Relaxed structures from a DFT study of the reaction Si2H6(g) → SiH3* + SiH3* (dissociative adsorption) at the two atoms of one dimer (bare Si and bare Si) on otherwise H-covered Si(001)-2×1, with one Ge atom just under the site

They can include metastable forms and reference structures, such as a clean host or a free molecule. Learned potentials proposed many of the starting structures, and made any amorphous part.

A slab (GeH52Si113), relaxed in r2SCAN+rVV10 with the first 64 atoms held:
166
Lattice="15.3748 0 0 0 15.3748 0 0 0 27.5" pbc="T T F"
H 1.922 0.789 6
H 5.766 0.789 6
H 9.609 0.789 6
H 13.453 0.789 6
H 1.922 3.055 6
H 5.766 3.055 6
H 9.609 3.055 6
H 13.453 3.055 6
H 1.922 4.633 6
H 5.766 4.633 6
H 9.609 4.633 6
H 13.453 4.633 6
H 1.922 6.899 6
H 5.766 6.899 6
H 9.609 6.899 6
H 13.453 6.899 6
H 1.922 8.476 6
H 5.766 8.476 6
H 9.609 8.476 6
H 13.453 8.476 6
H 1.922 10.742 6
H 5.766 10.742 6
H 9.609 10.742 6
H 13.453 10.742 6
H 1.922 12.32 6
H 5.766 12.32 6
H 9.609 12.32 6
H 13.453 12.32 6
H 1.922 14.586 6
H 5.766 14.586 6
H 9.609 14.586 6
H 13.453 14.586 6
Si 1.922 1.922 6.968
Si 5.766 1.922 6.968
Si 9.609 1.922 6.968
Si 13.453 1.922 6.968
Si 1.922 5.766 6.968
Si 5.766 5.766 6.968
Si 9.609 5.766 6.968
Si 13.453 5.766 6.968
Si 1.922 9.609 6.968
Si 5.766 9.609 6.968
Si 9.609 9.609 6.968
Si 13.453 9.609 6.968
Si 1.922 13.453 6.968
Si 5.766 13.453 6.968
Si 9.609 13.453 6.968
Si 13.453 13.453 6.968
Si 0 1.922 8.327
Si 3.844 1.922 8.327
Si 7.687 1.922 8.327
Si 11.531 1.922 8.327
Si 0 5.766 8.327
Si 3.844 5.766 8.327
Si 7.687 5.766 8.327
Si 11.531 5.766 8.327
Si 0 9.609 8.327
Si 3.844 9.609 8.327
Si 7.687 9.609 8.327
Si 11.531 9.609 8.327
Si 0 13.453 8.327
Si 3.844 13.453 8.327
Si 7.687 13.453 8.327
Si 11.531 13.453 8.327
Si 3.877 -0.001 9.682
Si 7.656 0 9.684
Si 11.563 0 9.684
Si 15.341 0 9.685
Si 3.879 3.844 9.685
Si 7.657 3.845 9.686
Si 11.567 3.843 9.682
Si 15.342 3.844 9.686
Si 3.875 7.688 9.684
Si 7.649 7.686 9.685
Si 11.558 7.687 9.685
Si 15.341 7.687 9.684
Si 3.882 11.529 9.687
Si 7.652 11.533 9.681
Si 11.567 11.532 9.68
Si 15.345 11.531 9.683
Si 9.61 11.543 10.944
Si 9.61 0.004 10.96
Si 1.922 3.842 10.957
Si 9.616 3.843 10.957
Si 1.919 7.685 10.96
Si 9.604 7.689 10.961
Si 1.924 11.528 10.958
Si 1.923 15.371 10.956
Si 13.452 0 11.127
Si 5.768 3.847 11.129
Si 13.452 3.845 11.13
Si 5.759 7.691 11.128
Si 13.449 7.684 11.124
Si 5.771 11.522 11.135
Si 13.455 11.534 11.123
Si 5.766 15.373 11.123
Si 1.925 1.918 12.27
Si 9.608 1.925 12.276
Si 1.913 5.762 12.276
Si 9.59 5.765 12.276
Si 1.924 9.607 12.276
Si 9.566 9.624 12.258
Si 1.923 13.45 12.274
Si 9.606 13.455 12.272
Si 5.77 1.919 12.522
Si 13.452 1.922 12.531
Si 5.756 5.771 12.524
Si 13.452 5.769 12.536
Si 5.788 9.602 12.546
Si 13.456 9.607 12.518
Si 5.767 13.451 12.524
Si 13.451 13.452 12.53
Si 11.409 9.651 13.726
Si 0.113 1.915 13.763
Si 3.741 1.916 13.76
Si 7.795 1.919 13.769
Si 11.421 1.924 13.772
Si 11.416 5.747 13.775
Si 0.106 5.756 13.783
Si 3.732 5.765 13.758
Ge 7.784 5.842 13.836
Si 7.812 9.538 13.809
Si 0.107 9.608 13.77
Si 3.743 9.606 13.765
Si 3.736 13.449 13.767
Si 7.794 13.446 13.765
Si 0.109 13.45 13.768
Si 11.417 13.455 13.768
Si 10.496 7.717 14.68
Si 10.807 0.001 14.989
Si 0.739 3.828 14.986
Si 3.143 3.839 14.977
Si 8.378 3.833 15.005
Si 10.781 3.834 14.999
Si 0.732 7.686 14.98
Si 3.134 7.684 14.983
Si 0.72 11.529 14.988
Si 3.129 11.526 14.986
Si 8.372 11.511 14.973
Si 10.778 11.538 14.982
Si 0.722 15.371 14.986
Si 3.13 15.372 14.985
Si 8.399 15.368 14.983
Si 8.217 7.732 15.324
H 13.227 9.011 16.322
H 0.185 0.001 16.38
H 3.664 0 16.379
H 11.343 -0.001 16.383
H 0.229 3.801 16.389
H 3.677 3.839 16.372
H 7.874 3.796 16.411
H 11.335 3.844 16.387
H 0.219 7.694 16.386
H 3.658 7.68 16.381
H 11.181 7.714 16.376
H 0.182 11.526 16.383
H 3.66 11.529 16.382
H 7.862 11.536 16.377
H 11.338 11.501 16.368
H 7.866 15.37 16.378
H 13.738 5.405 16.557
Si 12.411 8.146 17.203
Si 13.407 6.124 17.809
H 11.81 8.934 18.306
H 12.433 5.341 18.607
H 14.63 6.376 18.607

A slab (GeH52Si113), relaxed in r2SCAN+rVV10 with the first 64 atoms held:
166
Lattice="15.3748 0 0 0 15.3748 0 0 0 27.5" pbc="T T F"
H 1.922 0.789 6
H 5.766 0.789 6
H 9.609 0.789 6
H 13.453 0.789 6
H 1.922 3.055 6
H 5.766 3.055 6
H 9.609 3.055 6
H 13.453 3.055 6
H 1.922 4.633 6
H 5.766 4.633 6
H 9.609 4.633 6
H 13.453 4.633 6
H 1.922 6.899 6
H 5.766 6.899 6
H 9.609 6.899 6
H 13.453 6.899 6
H 1.922 8.476 6
H 5.766 8.476 6
H 9.609 8.476 6
H 13.453 8.476 6
H 1.922 10.742 6
H 5.766 10.742 6
H 9.609 10.742 6
H 13.453 10.742 6
H 1.922 12.32 6
H 5.766 12.32 6
H 9.609 12.32 6
H 13.453 12.32 6
H 1.922 14.586 6
H 5.766 14.586 6
H 9.609 14.586 6
H 13.453 14.586 6
Si 1.922 1.922 6.968
Si 5.766 1.922 6.968
Si 9.609 1.922 6.968
Si 13.453 1.922 6.968
Si 1.922 5.766 6.968
Si 5.766 5.766 6.968
Si 9.609 5.766 6.968
Si 13.453 5.766 6.968
Si 1.922 9.609 6.968
Si 5.766 9.609 6.968
Si 9.609 9.609 6.968
Si 13.453 9.609 6.968
Si 1.922 13.453 6.968
Si 5.766 13.453 6.968
Si 9.609 13.453 6.968
Si 13.453 13.453 6.968
Si 0 1.922 8.327
Si 3.844 1.922 8.327
Si 7.687 1.922 8.327
Si 11.531 1.922 8.327
Si 0 5.766 8.327
Si 3.844 5.766 8.327
Si 7.687 5.766 8.327
Si 11.531 5.766 8.327
Si 0 9.609 8.327
Si 3.844 9.609 8.327
Si 7.687 9.609 8.327
Si 11.531 9.609 8.327
Si 0 13.453 8.327
Si 3.844 13.453 8.327
Si 7.687 13.453 8.327
Si 11.531 13.453 8.327
Si 3.879 0.001 9.685
Si 7.656 0 9.684
Si 11.567 0 9.682
Si 15.345 -0.001 9.681
Si 3.872 3.843 9.683
Si 7.653 3.844 9.683
Si 11.565 3.843 9.684
Si 15.336 3.845 9.686
Si 3.873 7.688 9.683
Si 7.661 7.686 9.687
Si 11.567 7.688 9.686
Si 15.338 7.688 9.685
Si 3.875 11.531 9.684
Si 7.653 11.532 9.681
Si 11.567 11.531 9.683
Si 15.338 11.53 9.686
Si 9.609 11.535 10.95
Si 1.924 0 10.958
Si 9.613 0.001 10.954
Si 1.918 3.844 10.958
Si 9.607 3.84 10.954
Si 1.919 7.688 10.958
Si 9.615 7.688 10.966
Si 1.92 11.53 10.958
Si 5.769 0.002 11.128
Si 5.762 3.839 11.122
Si 13.449 3.852 11.134
Si 5.766 7.69 11.12
Si 13.454 7.687 11.134
Si 5.766 11.533 11.124
Si 13.45 11.523 11.133
Si 13.458 15.372 11.12
Si 1.923 1.922 12.274
Si 9.615 1.92 12.27
Si 1.91 5.766 12.273
Si 9.66 5.76 12.273
Si 1.918 9.609 12.276
Si 9.647 9.618 12.274
Si 1.924 13.452 12.274
Si 9.619 13.454 12.267
Si 5.77 1.924 12.535
Si 13.459 1.918 12.517
Si 5.73 5.767 12.511
Si 13.434 5.771 12.546
Si 5.761 9.607 12.525
Si 13.435 9.604 12.544
Si 5.767 13.453 12.527
Si 13.456 13.451 12.523
Si 7.803 9.656 13.749
Si 0.109 1.921 13.765
Si 3.735 1.922 13.769
Si 7.808 1.915 13.771
Si 11.433 1.918 13.754
Ge 7.781 5.723 13.784
Si 0.1 5.768 13.769
Si 3.718 5.765 13.768
Si 11.417 5.836 13.815
Si 11.415 9.538 13.811
Si 0.103 9.607 13.768
Si 3.732 9.609 13.769
Si 11.428 13.446 13.764
Si 0.11 13.452 13.766
Si 3.736 13.453 13.768
Si 7.805 13.457 13.755
Si 8.703 7.719 14.715
Si 0.718 -0.001 14.985
Si 3.126 0 14.987
Si 0.711 3.845 14.986
Si 3.119 3.842 14.988
Si 8.465 3.795 15.024
Si 10.871 3.849 14.974
Si 0.713 7.688 14.991
Si 3.121 7.688 14.988
Si 0.716 11.529 14.986
Si 3.125 11.532 14.987
Si 10.845 11.512 14.979
Si 8.437 11.554 14.983
Si 8.418 15.368 14.984
Si 10.826 15.373 14.979
Si 11.007 7.691 15.268
H 7.842 7.625 16.274
H 0.184 -0.001 16.38
H 3.661 0 16.381
H 11.36 0.002 16.373
H 0.178 3.839 16.381
H 3.657 3.848 16.381
H 7.916 3.806 16.413
H 11.417 3.796 16.363
H 0.183 7.688 16.386
H 3.666 7.685 16.38
H 0.185 11.533 16.381
H 3.662 11.531 16.381
H 11.353 11.541 16.384
H 7.87 11.555 16.365
H 7.881 15.365 16.377
H 9.02 9.478 17.346
H 9.954 5.403 17.58
Si 8.416 8.159 17.628
H 7.13 8.356 18.357
Si 9.816 6.522 18.537
H 11.127 7.105 18.893
H 9.148 6.023 19.77

A slab (GeH52Si113), relaxed in r2SCAN+rVV10 with the first 64 atoms held:
166
Lattice="15.3748 0 0 0 15.3748 0 0 0 27.5" pbc="T T F"
H 1.922 0.789 6
H 5.766 0.789 6
H 9.609 0.789 6
H 13.453 0.789 6
H 1.922 3.055 6
H 5.766 3.055 6
H 9.609 3.055 6
H 13.453 3.055 6
H 1.922 4.633 6
H 5.766 4.633 6
H 9.609 4.633 6
H 13.453 4.633 6
H 1.922 6.899 6
H 5.766 6.899 6
H 9.609 6.899 6
H 13.453 6.899 6
H 1.922 8.476 6
H 5.766 8.476 6
H 9.609 8.476 6
H 13.453 8.476 6
H 1.922 10.742 6
H 5.766 10.742 6
H 9.609 10.742 6
H 13.453 10.742 6
H 1.922 12.32 6
H 5.766 12.32 6
H 9.609 12.32 6
H 13.453 12.32 6
H 1.922 14.586 6
H 5.766 14.586 6
H 9.609 14.586 6
H 13.453 14.586 6
Si 1.922 1.922 6.968
Si 5.766 1.922 6.968
Si 9.609 1.922 6.968
Si 13.453 1.922 6.968
Si 1.922 5.766 6.968
Si 5.766 5.766 6.968
Si 9.609 5.766 6.968
Si 13.453 5.766 6.968
Si 1.922 9.609 6.968
Si 5.766 9.609 6.968
Si 9.609 9.609 6.968
Si 13.453 9.609 6.968
Si 1.922 13.453 6.968
Si 5.766 13.453 6.968
Si 9.609 13.453 6.968
Si 13.453 13.453 6.968
Si 0 1.922 8.327
Si 3.844 1.922 8.327
Si 7.687 1.922 8.327
Si 11.531 1.922 8.327
Si 0 5.766 8.327
Si 3.844 5.766 8.327
Si 7.687 5.766 8.327
Si 11.531 5.766 8.327
Si 0 9.609 8.327
Si 3.844 9.609 8.327
Si 7.687 9.609 8.327
Si 11.531 9.609 8.327
Si 0 13.453 8.327
Si 3.844 13.453 8.327
Si 7.687 13.453 8.327
Si 11.531 13.453 8.327
Si 3.877 0 9.683
Si 7.654 0.001 9.684
Si 11.562 0 9.684
Si 15.342 0 9.684
Si 3.878 3.843 9.684
Si 7.653 3.844 9.685
Si 11.565 3.842 9.681
Si 15.342 3.844 9.684
Si 3.877 7.689 9.684
Si 7.65 7.687 9.686
Si 11.557 7.688 9.684
Si 15.342 7.688 9.684
Si 3.884 11.529 9.688
Si 7.654 11.531 9.684
Si 11.566 11.532 9.681
Si 15.346 11.531 9.684
Si 1.923 0 10.958
Si 9.608 0.003 10.959
Si 1.922 3.843 10.957
Si 9.613 3.839 10.952
Si 1.921 7.689 10.958
Si 9.605 7.69 10.963
Si 1.926 11.53 10.959
Si 9.612 11.535 10.951
Si 5.765 -0.001 11.126
Si 13.452 0.001 11.125
Si 5.765 3.846 11.13
Si 13.451 3.843 11.125
Si 5.76 7.69 11.13
Si 13.448 7.688 11.121
Si 5.773 11.52 11.137
Si 13.455 11.534 11.122
Si 1.922 1.922 12.274
Si 9.607 1.924 12.276
Si 1.915 5.765 12.271
Si 9.583 5.76 12.267
Si 1.926 9.609 12.277
Si 9.576 9.618 12.274
Si 1.925 13.453 12.273
Si 9.605 13.453 12.269
Si 5.766 1.921 12.528
Si 13.451 1.922 12.529
Si 5.75 5.768 12.525
Si 13.452 5.77 12.524
Si 13.46 9.609 12.52
Si 5.769 13.451 12.525
Si 13.454 13.453 12.526
Si 5.793 9.6 12.551
Si 11.423 9.646 13.748
Si 0.108 1.921 13.766
Si 3.734 1.922 13.768
Si 7.795 1.918 13.771
Si 11.42 1.924 13.771
Si 11.413 5.734 13.753
Si 0.104 5.763 13.767
Si 3.725 5.766 13.763
Ge 7.781 5.836 13.831
Si 7.817 9.531 13.82
Si 0.11 9.612 13.771
Si 3.744 9.605 13.767
Si 7.797 13.443 13.768
Si 0.111 13.454 13.764
Si 3.738 13.453 13.767
Si 11.42 13.457 13.759
Si 10.516 7.697 14.691
Si 0.719 0 14.986
Si 3.127 -0.001 14.986
Si 10.809 -0.001 14.986
Si 0.715 3.842 14.986
Si 3.123 3.845 14.986
Si 8.382 3.831 15.006
Si 10.787 3.834 14.998
Si 0.719 7.685 14.981
Si 3.126 7.687 14.988
Si 0.724 11.535 14.985
Si 3.132 11.528 14.984
Si 8.38 11.509 14.979
Si 10.789 11.547 14.983
Si 8.401 15.366 14.983
Si 8.226 7.714 15.324
H 11.503 7.604 16.219
H 3.66 0 16.381
H 0.177 3.844 16.38
H 3.656 3.848 16.381
H 7.878 3.797 16.411
H 11.354 3.861 16.381
H 0.182 7.675 16.376
H 3.651 7.681 16.385
H 0.193 11.544 16.381
H 3.66 11.532 16.381
H 7.876 11.537 16.386
H 11.354 11.545 16.368
H 0.182 15.372 16.38
H 7.87 15.368 16.379
H 11.347 15.368 16.379
H 10.252 9.331 17.402
H 13.905 9.758 17.371
Si 11.187 8.206 17.611
H 10.543 7.094 18.345
Si 13.274 8.909 18.41
H 14.13 7.737 18.712
H 13.051 9.703 19.644
